Relaxed surfaces of NbSn2 (Fddd)

Miller indices refer to the conventional cell with roughly a = 5.6 Å, b = 9.9 Å, c = 19.1 Å. A slab's termination, or an adsorbate's site, needn't be the most stable one. Unless it was free, the lattice is the bulk crystal's, which may come from another functional.

A (011) slab (8 Nb and 16 Sn atoms), relaxed in RPBE:
24
Lattice="5.761 0 0 0 10.9361 0 0 0 22.1859" pbc="T T F"
Sn 2.182 2.883 7.456
Sn 0.698 8.352 7.456
Nb 5.092 2.523 7.917
Nb 3.55 7.991 7.917
Sn 4.937 5.407 8.032
Sn 3.705 10.875 8.032
Sn 0.794 0.69 9.479
Sn 2.087 6.158 9.479
Nb 0.655 3.7 9.983
Nb 2.225 9.168 9.983
Sn 3.556 3.035 10.363
Sn 5.085 8.503 10.363
Sn 3.556 0.159 11.823
Sn 5.085 5.627 11.823
Nb 2.225 4.962 12.203
Nb 0.655 10.43 12.203
Sn 0.794 2.503 12.707
Sn 2.087 7.971 12.707
Sn 3.705 3.254 14.154
Sn 4.937 8.722 14.154
Nb 5.092 0.67 14.269
Nb 3.55 6.138 14.269
Sn 2.182 0.31 14.729
Sn 0.698 5.778 14.729

A (011) slab with N added as an adsorbate (1 N, 8 Nb and 16 Sn atoms), relaxed in RPBE with the first 12 atoms held:
25
Lattice="5.761 0 0 0 10.9361 0 0 0 22.1859" pbc="T T F"
Sn 2.182 2.883 6.206
Sn 0.698 8.352 6.206
Nb 5.092 2.523 6.667
Nb 3.55 7.991 6.667
Sn 4.937 5.407 6.782
Sn 3.705 10.875 6.782
Sn 0.794 0.69 8.229
Sn 2.087 6.158 8.229
Nb 0.655 3.7 8.733
Nb 2.225 9.168 8.733
Sn 3.556 3.035 9.113
Sn 5.085 8.503 9.113
Sn 4.996 5.617 10.445
Sn 3.545 0.16 10.585
Nb 2.145 4.983 10.982
Nb 0.647 10.45 10.97
Sn 0.791 2.506 11.439
Sn 2.096 7.981 11.424
Sn 3.695 3.246 12.733
Nb 5.083 0.696 13.031
Sn 4.973 8.774 12.979
Nb 3.509 6.232 13.31
Sn 2.173 0.31 13.501
Sn 0.635 5.69 13.488
N 2.342 6.4 14.661

A (011) slab with N added as an adsorbate (1 N, 8 Nb and 16 Sn atoms), relaxed in RPBE with the first 12 atoms held:
25
Lattice="5.761 0 0 0 10.9361 0 0 0 22.1859" pbc="T T F"
Sn 2.182 2.883 6.206
Sn 0.698 8.352 6.206
Nb 5.092 2.523 6.667
Nb 3.55 7.991 6.667
Sn 4.937 5.407 6.782
Sn 3.705 10.875 6.782
Sn 0.794 0.69 8.229
Sn 2.087 6.158 8.229
Nb 0.655 3.7 8.733
Nb 2.225 9.168 8.733
Sn 3.556 3.035 9.113
Sn 5.085 8.503 9.113
Sn 3.582 0.322 10.419
Sn 5.03 5.675 10.584
Nb 0.712 10.413 10.943
Nb 2.159 4.898 10.977
Sn 2.332 7.906 11.33
Sn 0.696 2.413 11.416
N 5.421 9.638 12.474
Sn 3.689 3.175 12.856
Nb 5.047 0.477 13.134
Nb 3.402 6.03 13.089
Sn 0.55 5.785 13.431
Sn 2.186 0.5 13.641
Sn 4.091 8.711 13.951
